Relaxed structures: In0.4375Ga0.5625As0.625Sb0.375/In0.6875Ga0.3125As0.3125P0.6875 on InP(001)

Each layer is strained to the substrate's lattice, and an alloy is one quasirandom cell.

A superlattice of the two layers (As19Ga21In27P18Sb11), relaxed in r2SCAN:
96
Lattice="8.3226 0 0 0 8.3226 0 0 0 35.5662" pbc="T T T"
Ga 4.143 4.079 0.571
In 4.105 0.066 0.674
In 0.005 4.073 0.651
In 0.093 0.089 0.792
Sb 2.211 4.052 2.3
Sb 6.099 4.052 2.277
As 2.15 0.127 2.394
Sb 6.21 0.076 2.44
Ga 2.211 2.012 3.931
In 2.206 6.326 3.88
Ga 6.085 2.117 4.012
In 6.1 6.172 4.035
Sb 0.004 2.126 5.367
As 4.133 2.052 5.504
Sb 0.044 6.172 5.569
As 4.098 6.269 5.689
Ga 4.083 4.115 6.921
Ga 4.162 0.045 7.028
Ga 0.116 4.082 7.057
In 8.281 0.056 7.186
As 2.132 4.042 8.416
As 2.208 0.105 8.515
Sb 6.227 4.146 8.471
As 6.082 0.01 8.607
Ga 2.141 2.102 9.917
In 2.123 6.206 9.909
Ga 6.187 2.02 10.004
Ga 6.182 6.301 10.007
As 0.029 2.059 11.238
As 4.138 2.147 11.383
As 8.247 6.277 11.353
As 4.223 6.164 11.481
Ga 4.179 4.122 12.83
In 8.292 4.127 12.846
In 4.114 0.027 12.938
In 0.092 0.051 12.921
Sb 2.192 4.111 14.492
As 2.103 0.082 14.581
Sb 6.265 0.061 14.637
Sb 6.116 4.075 14.552
Ga 2.19 2.013 16.062
Ga 6.123 2.084 16.222
In 2.169 6.336 16.154
In 6.139 6.211 16.3
As 4.112 1.969 17.611
Sb 0.039 2.148 17.578
Sb 0.043 6.155 17.9
As 4.108 6.391 17.904
In 4.092 4.089 19.167
Ga 4.145 0.118 19.272
In 0.008 0.108 19.425
Ga 0.095 4.037 19.364
As 6.301 4.032 20.619
P 2.226 0.145 20.724
P 6.092 0.153 20.684
P 2.041 4.026 20.699
In 2.127 6.232 22.024
In 6.197 6.272 22.001
Ga 2.126 2.1 22.094
Ga 6.199 2.07 22.088
P 8.317 2.061 23.301
P 4.172 2.184 23.424
P 8.315 6.27 23.389
P 4.174 6.148 23.524
In 0 0.02 24.833
Ga 4.212 4.146 24.806
In 8.279 4.15 24.791
In 4.166 0.026 24.852
As 2.192 4.174 26.208
P 6.131 4.174 26.213
P 2.072 8.315 26.29
P 6.255 8.316 26.303
In 2.102 2.058 27.73
In 6.218 2.106 27.7
In 6.182 6.228 27.767
In 2.137 6.272 27.795
As 8.316 2.18 29.243
As 4.169 1.976 29.289
As 8.318 6.138 29.305
P 4.166 6.364 29.342
In 8.31 0.027 30.731
Ga 0.043 4.125 30.712
In 4.131 4.185 30.683
Ga 4.166 8.317 30.733
P 2.185 0.076 32.081
P 6.13 0.073 32.106
P 1.987 4.075 32.073
As 6.34 4.088 32.107
Ga 2.089 2.081 33.392
Ga 6.224 2.033 33.455
In 2.076 6.23 33.467
In 6.239 6.285 33.55
P 0.019 2.024 34.678
P 4.137 2.156 34.714
P 4.129 6.149 34.962
P 0.027 6.287 34.958
